Relaxed structures from a DFT study of an O vacancy in a stack of amorphous SiO2 between TaN(001) electrodes with 4.0 more O per nm²

They can include metastable forms and reference structures, such as a clean host or a free molecule. Learned potentials proposed many of the starting structures, and made any amorphous part.

A periodic cell (N65O103Si47Ta65), relaxed in r2SCAN:
280
Lattice="11.2093 0 0 0 11.2093 0 0.1542 0.5646 28.8184" pbc="T T T"
Ta 10.77 2.922 0.044
N 0.019 0.736 0.082
N 8.619 2.367 0.073
N 1.72 3.251 0.073
N 6.021 4.193 0.083
N 3.371 5.963 0.108
N 7.708 6.823 0.121
Ta 9.912 7.304 0.053
N 0.896 7.601 0.051
Ta 7.203 8.948 0.123
Ta 9.111 0.213 0.246
Ta 2.237 1.046 0.21
N 10.288 5.07 0.16
N 8.188 4.709 1.643
Ta 5.195 8.596 2.036
N 6.431 2.023 2.119
N 4.045 3.912 2.11
N 1.133 5.303 2.094
N 5.522 6.375 2.142
Ta 2.62 10.268 2.073
Ta 4.175 1.704 2.163
N 10.833 2.87 2.207
Ta 1.899 3.267 2.245
N 9.92 7.272 2.225
N 3.046 8.111 2.203
Ta 9.562 9.495 2.151
Ta 6.797 10.933 2.2
N 8.849 0.456 2.309
Ta 11.06 0.616 2.282
Ta 8.576 2.651 2.307
Ta 6.205 4.246 2.308
Ta 10.19 5.026 2.325
Ta 3.25 5.948 2.252
Ta 7.758 6.669 2.342
Ta 0.968 7.504 2.28
N 7.439 8.834 2.28
N 0.545 9.722 2.296
N 4.689 10.77 2.296
N 1.994 1.123 2.362
N 4.451 1.54 4.332
Ta 6.509 2.221 4.298
Ta 10.624 2.965 4.306
Ta 3.799 3.672 4.29
Ta 1.33 5.592 4.275
Ta 5.729 6.357 4.308
Ta 9.842 7.04 4.343
N 5.048 8.42 4.26
N 2.583 10.25 4.338
N 6.937 11.216 4.347
N 0.087 0.912 4.418
Ta 8.183 4.641 4.439
N 0.698 7.737 4.446
N 9.417 9.234 4.385
Ta 9.158 0.222 4.48
N 1.59 3.409 4.473
N 3.554 5.869 4.451
Ta 7.204 8.98 4.5
Ta 0.342 9.907 4.545
Ta 4.791 10.565 4.52
Ta 2.256 1.295 4.585
N 8.606 2.405 4.554
N 5.951 4.259 4.583
N 7.767 6.823 4.65
Ta 2.91 8.001 4.566
N 10.396 5.025 4.703
Ta 4.133 1.679 6.527
N 6.341 1.944 6.501
Ta 5.318 8.633 6.509
Ta 6.819 10.968 6.535
N 8.917 0.445 6.596
Ta 11.119 0.599 6.582
N 3.889 3.873 6.579
N 8.239 4.619 6.623
Ta 3.305 6.037 6.629
Ta 1.023 7.567 6.608
Ta 9.469 9.491 6.611
Ta 2.454 10.18 6.562
N 2.01 1.066 6.738
Ta 1.835 3.232 6.66
N 1.29 5.398 6.661
N 5.6 6.39 6.699
N 10.004 7.211 6.662
N 3.184 8.178 6.711
N 7.466 8.794 6.702
N 4.61 10.74 6.68
Ta 8.473 2.546 6.798
N 10.78 2.839 6.769
Ta 6.014 4.179 6.823
N 0.384 9.643 6.791
Ta 7.853 6.671 6.904
Ta 10.443 5.006 6.968
N 4.303 1.65 8.667
Ta 6.521 2.235 8.666
N 5.178 8.537 8.684
N 2.534 10.255 8.741
N 6.831 11.167 8.689
Ta 9.016 0.19 8.783
N 11.183 0.703 8.781
Ta 8.28 4.664 8.843
N 3.428 5.926 8.76
Ta 9.849 7.162 8.829
N 0.881 7.582 8.809
Ta 2.934 8.117 8.847
N 9.469 9.286 8.799
Ta 4.801 10.631 8.814
Ta 2.171 1.256 8.898
N 8.699 2.461 8.938
N 1.803 3.326 8.907
Ta 4.071 3.836 8.912
Ta 7.286 8.967 8.914
Ta 1.189 5.362 9.006
Ta 5.642 6.375 8.986
Ta 0.42 9.807 8.976
Ta 10.789 2.954 9.088
N 6.187 4.33 9.092
N 7.727 6.831 9.128
N 10.305 5.082 9.304
O 8.716 11.339 10.647
O 3.187 8.345 10.7
O 4.63 10.859 10.714
O 2.444 1.108 10.781
O 4.203 3.664 10.825
O 5.224 6.692 10.843
O 7.037 9.043 10.783
O 0.204 9.534 10.857
O 10.986 2.442 11.017
O 9.516 7.698 11.443
Si 3.641 0.499 11.688
O 9.122 3.882 11.747
Si 4.185 7.588 11.734
O 6.713 3.168 11.767
Si 10.487 8.956 12.047
Si 5.095 3.135 12.057
O 7.54 5.752 12.16
Si 8.53 11.221 12.23
Si 10.034 2.643 12.298
Si 1.945 5.579 12.268
Si 6.585 9.191 12.334
O 4.544 1.648 12.396
Si 7.756 4.183 12.564
O 3.178 6.693 12.601
Si 8.474 7.001 12.598
O 5.057 8.701 12.565
O 8.983 1.458 12.735
O 9.581 10.097 12.714
O 7.044 10.719 12.715
O 2.924 10.732 12.762
O 2.613 4.343 13.161
O 7.517 8.158 13.166
O 5.146 4.148 13.306
O 0.103 8.358 13.285
O 0.767 5.897 13.394
O 10.522 3.028 13.818
O 9.465 6.506 13.753
O 8.1 3.959 14.148
Si 11.001 6.952 14.056
Si 3.835 4.486 14.2
Si 2.497 10.711 14.294
O 0.999 11.317 14.723
Si 9.356 3.228 14.96
O 4.322 5.779 15.07
O 2.154 9.309 15.134
O 3.65 11.469 15.158
O 3.637 3.267 15.251
O 8.694 1.894 15.629
O 6.091 2.242 15.745
O 11.017 7.127 15.661
Si 1.038 10.227 15.983
O 10.033 4.004 16.234
Si 4.733 2.868 16.366
Si 7.372 1.62 16.511
O 10.877 9.555 16.503
Si 4.778 5.764 16.639
O 8.619 7.896 16.72
O 7.084 11.242 16.704
Si 10.255 8.04 16.769
Si 3.513 11.474 16.789
O 6.039 6.781 16.892
O 5.206 4.25 17.087
O 1.969 10.992 17.128
O 4.003 1.744 17.286
O 3.382 6.042 17.423
O 4.569 10.422 17.41
Si 10.791 3.687 17.648
Si 7.245 7.641 17.607
O 1.023 4.488 17.687
O 10.922 2.043 17.807
Si 6.124 10.554 17.835
O 7.483 2.282 18.016
O 6.666 9.068 18.067
O 10.72 7.572 18.225
Si 2.297 5.299 18.368
O 9.909 4.178 18.934
O 1.935 1.865 18.986
O 7.671 6.888 18.97
Si 0.449 1.28 19.053
O 6.202 11.518 19.142
O 3.134 4.21 19.245
O 1.734 6.529 19.243
O 0.475 10.888 19.329
Si 7.122 1.619 19.457
Si 0.321 7.225 19.575
Si 2.728 2.832 19.983
O 8.499 1.108 20.153
O 11.002 1.8 20.435
O 3.947 1.877 20.424
Si 9.795 4.845 20.416
O 10.705 6.157 20.424
O 0.533 8.545 20.445
O 6.335 2.62 20.501
Si 7.83 6.804 20.571
O 8.273 5.268 20.814
Si 0.428 10.105 20.772
O 7.653 10.101 21.102
O 1.765 3.281 21.224
O 8.913 7.835 21.296
Si 8.773 11.256 21.346
O 6.594 7.556 21.409
O 10.225 10.549 21.446
Si 5.136 2.053 21.488
Si 0.265 2.791 21.594
O 10.357 3.941 21.628
O 1.673 10.357 21.813
Si 7.673 8.717 21.924
O 5.937 0.878 22.28
O 8.502 0.767 22.787
O 4.251 2.659 22.754
O 0.282 1.988 22.976
Si 2.248 10.26 23.338
Si 7.064 1.073 23.444
O 7.696 9.21 23.459
O 3.467 11.355 23.488
O 2.806 8.821 23.888
Si 3.701 1.698 23.981
O 7.082 2.563 24.1
O 0.968 10.528 24.28
Si 0.738 2.257 24.49
O 6.637 11.299 24.638
O 2.297 1.954 24.713
O 0.768 3.85 24.734
O 8.599 7.544 24.925
Si 8.39 9.137 24.926
O 5.733 4.611 25.036
O 3.961 6.667 24.984
O 5.11 9.103 24.994
O 9.675 10.111 25.046
Si 3.72 8.279 25.126
O 4.752 2.054 25.16
O 10.485 5.779 25.188
Si 6.049 3.03 25.274
O 11.003 1.292 25.411
Si 11.084 10.856 25.402
Si 5.97 10.276 25.682
Si 0.29 4.782 25.937
Si 4.829 5.641 25.91
Si 9.372 6.622 25.959
O 7.373 9.522 26.212
O 3.126 8.552 26.641
O 8.423 5.553 26.72
O 6.654 2.774 26.77
O 1.286 5.704 26.843
O 5.14 11.043 26.803
O 3.993 4.632 26.887
O 5.698 6.63 26.877
O 0.37 10.394 26.859
O 10.831 3.711 26.973
O 10.058 7.663 26.983
Ta 8.265 4.931 28.508
Ta 3.199 8.718 28.553
N 5.315 8.968 28.583
N 2.685 10.739 28.643
N 4.478 2.12 28.741
Ta 6.548 2.594 28.683
Ta 1.406 6.008 28.749
N 9.496 9.92 28.74
Ta 3.967 4.296 28.791
Ta 5.818 6.946 28.764
Ta 0.468 10.29 28.783
Ta 4.909 11.092 28.756
N 7.056 11.715 28.812

A periodic cell (N65O103Si47Ta65), relaxed in r2SCAN:
280
Lattice="11.2093 0 0 0 11.2093 0 0.1542 0.5646 28.8184" pbc="T T T"
Ta 10.8 2.881 0.043
Ta 9.932 7.26 0.04
N 0.914 7.573 0.047
N 0.052 0.712 0.067
N 8.655 2.333 0.059
N 1.749 3.22 0.062
N 6.048 4.177 0.064
N 10.307 5.037 0.148
N 3.397 5.93 0.099
N 7.734 6.807 0.099
Ta 7.195 8.924 0.098
Ta 9.1 0.166 0.242
Ta 2.285 1.026 0.204
N 8.195 4.689 1.625
Ta 5.203 8.556 1.979
N 6.471 2.002 2.104
N 4.076 3.873 2.088
N 1.155 5.273 2.086
N 5.547 6.347 2.123
Ta 2.703 10.257 2.055
Ta 6.919 10.966 2.131
Ta 4.224 1.653 2.158
N 10.868 2.857 2.213
Ta 1.937 3.256 2.238
Ta 3.289 5.922 2.243
N 9.949 7.257 2.204
N 3.068 8.086 2.177
Ta 9.556 9.471 2.158
N 0.58 9.658 2.153
Ta 11.111 0.592 2.261
Ta 8.619 2.623 2.29
Ta 6.224 4.22 2.292
Ta 10.186 5.015 2.312
Ta 7.775 6.657 2.328
Ta 1.001 7.456 2.255
N 7.425 8.835 2.28
N 4.795 10.73 2.313
N 8.943 0.459 2.373
N 2.03 1.111 2.356
N 5.099 8.413 4.215
N 4.512 1.518 4.342
Ta 6.561 2.198 4.276
Ta 10.671 2.885 4.307
Ta 3.857 3.648 4.263
Ta 1.359 5.571 4.26
Ta 5.774 6.352 4.294
Ta 9.954 7.028 4.349
N 9.441 9.205 4.346
Ta 0.333 9.895 4.302
N 2.582 10.224 4.314
N 0.134 0.85 4.432
N 1.645 3.373 4.446
Ta 8.214 4.603 4.399
N 3.597 5.841 4.44
N 6.954 11.153 4.372
N 0.807 7.738 4.45
Ta 2.981 7.983 4.548
Ta 7.238 8.933 4.525
Ta 4.801 10.541 4.535
Ta 9.177 0.207 4.572
Ta 2.321 1.261 4.576
N 8.641 2.389 4.566
N 5.998 4.238 4.591
N 10.436 4.962 4.633
N 7.851 6.797 4.611
Ta 4.2 1.677 6.541
N 6.446 1.996 6.545
N 1.322 5.35 6.542
Ta 5.36 8.611 6.494
Ta 9.551 9.492 6.54
N 0.536 9.727 6.534
Ta 2.728 10.139 6.537
Ta 11.105 0.587 6.615
Ta 1.891 3.18 6.621
N 3.921 3.851 6.577
N 8.205 4.626 6.582
Ta 3.351 6.017 6.606
N 10.076 7.271 6.575
Ta 6.925 10.934 6.589
N 8.936 0.461 6.678
N 2.066 0.998 6.709
N 5.67 6.389 6.692
Ta 1.055 7.614 6.666
N 3.272 8.117 6.726
N 7.531 8.781 6.692
N 4.793 10.783 6.709
Ta 8.633 2.587 6.846
N 10.858 2.824 6.764
Ta 6.008 4.218 6.842
Ta 7.955 6.673 6.839
Ta 10.414 5.029 6.851
N 4.36 1.629 8.674
Ta 6.588 2.147 8.67
Ta 1.207 5.383 8.681
N 3.459 5.88 8.739
N 5.244 8.498 8.694
N 9.594 9.267 8.705
N 2.673 10.235 8.736
Ta 9.104 0.179 8.814
N 0.065 0.644 8.759
N 1.837 3.316 8.842
Ta 8.281 4.539 8.801
Ta 9.877 7.089 8.768
Ta 2.96 8.063 8.85
Ta 7.379 9.003 8.85
Ta 0.623 9.618 8.792
Ta 4.838 10.561 8.834
N 6.909 11.16 8.773
Ta 2.188 1.244 8.859
Ta 4.138 3.808 8.902
N 0.873 7.458 8.931
N 8.738 2.379 9.049
Ta 5.688 6.287 8.959
N 7.752 6.755 9.018
Ta 10.838 2.855 9.057
N 6.237 4.221 9.143
N 10.35 4.972 9.202
O 3.258 8.275 10.748
O 0.411 9.536 10.744
O 8.957 11.236 10.701
O 2.482 1.062 10.769
O 7.305 8.943 10.763
O 4.683 10.809 10.756
O 4.213 3.668 10.874
O 5.251 6.605 10.914
O 11.186 2.412 11.039
O 9.759 7.566 11.286
Si 3.657 0.447 11.674
O 9.217 3.647 11.742
Si 4.384 7.696 11.735
O 6.758 3.113 11.8
Si 10.768 8.828 11.859
Si 5.142 3.059 12.009
O 7.795 5.634 12.095
Si 10.231 2.516 12.321
Si 6.931 9.068 12.316
Si 8.856 11.048 12.271
O 4.555 1.606 12.416
Si 7.888 4.063 12.521
Si 8.808 6.838 12.48
O 5.371 8.729 12.534
O 9.886 9.874 12.711
O 9.327 1.253 12.85
O 7.389 10.56 12.802
O 2.927 10.751 12.836
O 3.425 7.24 13.009
O 0.456 8.122 13.016
O 7.856 7.973 13.124
O 5.139 4.01 13.352
O 2.586 4.745 13.389
O 9.945 6.26 13.515
O 10.608 3.02 13.865
Si 2.687 6.27 13.971
O 8.141 3.873 14.127
Si 3.847 4.209 14.215
Si 11.128 7.158 14.194
Si 2.414 10.82 14.334
O 0.964 0.364 14.726
O 1.316 6.502 14.73
Si 9.382 3.149 14.952
O 4.029 5.74 15.055
O 1.892 9.475 15.205
O 3.589 3.106 15.304
O 3.587 11.487 15.258
O 10.444 7.733 15.499
O 8.679 1.832 15.663
O 6.09 2.25 15.814
Si 0.853 10.526 16.014
O 9.988 3.967 16.235
Si 4.737 2.84 16.436
Si 7.369 1.586 16.574
O 10.64 10.002 16.582
Si 4.647 5.837 16.692
Si 9.972 8.496 16.812
O 6.971 11.23 16.828
Si 3.405 0.345 16.879
O 5.855 6.903 16.876
O 8.353 8.268 16.893
O 5.13 4.327 16.992
O 1.829 11.202 17.172
O 3.987 1.795 17.396
O 3.237 6.088 17.396
O 4.406 10.495 17.555
Si 10.704 3.659 17.664
O 0.908 4.52 17.715
Si 7.024 7.777 17.718
O 10.906 2.029 17.82
Si 5.964 10.629 17.983
O 7.467 2.294 18.054
O 10.649 7.884 18.127
O 6.359 9.109 18.299
Si 2.144 5.37 18.387
O 9.77 4.109 18.918
O 1.909 1.968 19.034
O 7.473 6.883 18.974
Si 0.441 1.329 19.102
O 6.103 0.417 19.244
O 1.583 6.661 19.151
O 3.033 4.343 19.274
O 0.494 10.946 19.401
Si 7.106 1.679 19.525
Si 0.169 7.369 19.477
Si 2.691 2.945 20.032
O 10.5 6.231 20.149
O 8.479 1.117 20.174
O 10.966 1.896 20.448
O 3.964 2.047 20.404
Si 9.689 4.874 20.352
O 0.419 8.581 20.473
O 6.353 2.715 20.55
Si 7.718 6.805 20.581
O 8.169 5.266 20.786
Si 0.414 10.143 20.83
O 7.644 10.105 21.095
O 1.737 3.357 21.283
O 8.836 7.821 21.261
O 6.518 7.583 21.435
Si 8.748 11.269 21.378
Si 5.13 2.124 21.513
O 10.213 10.601 21.488
Si 0.219 2.886 21.619
O 10.36 4.088 21.585
O 1.689 10.343 21.825
Si 7.632 8.727 21.932
O 5.92 0.904 22.237
O 8.465 0.775 22.805
O 4.224 2.665 22.778
O 0.179 2.073 22.986
Si 7.016 1.074 23.446
Si 2.261 10.248 23.363
O 7.699 9.211 23.455
O 3.488 11.338 23.495
O 2.798 8.806 23.898
Si 3.686 1.685 24.002
O 7.033 2.561 24.086
O 0.956 10.542 24.255
Si 0.702 2.271 24.497
O 6.571 11.277 24.599
O 2.252 1.91 24.668
O 0.802 3.857 24.746
O 8.606 7.529 24.906
Si 8.396 9.121 24.929
O 5.721 4.607 25.009
O 3.945 6.641 24.974
O 5.111 9.06 24.977
O 9.675 10.101 25.029
Si 3.712 8.25 25.142
O 4.719 2.062 25.181
O 10.492 5.76 25.179
Si 6.029 3.034 25.288
O 10.977 1.285 25.401
Si 11.081 10.849 25.396
Si 5.947 10.247 25.668
Si 4.826 5.63 25.907
Si 0.307 4.785 25.95
Si 9.375 6.602 25.95
O 7.37 9.522 26.188
O 3.122 8.533 26.64
O 8.427 5.534 26.703
O 6.668 2.773 26.754
O 1.306 5.705 26.839
O 0.383 10.373 26.834
O 5.113 11.024 26.771
O 4.007 4.602 26.875
O 5.707 6.614 26.856
O 10.854 3.697 26.969
O 10.068 7.648 26.961
Ta 8.294 4.895 28.496
N 5.328 8.945 28.526
Ta 3.239 8.699 28.57
N 2.706 10.722 28.632
N 4.52 2.095 28.727
Ta 6.589 2.571 28.683
Ta 4.954 11.082 28.737
N 7.084 11.689 28.728
Ta 4.001 4.258 28.782
Ta 1.438 5.981 28.756
Ta 5.844 6.926 28.754
N 9.53 9.866 28.753
Ta 0.494 10.292 28.766
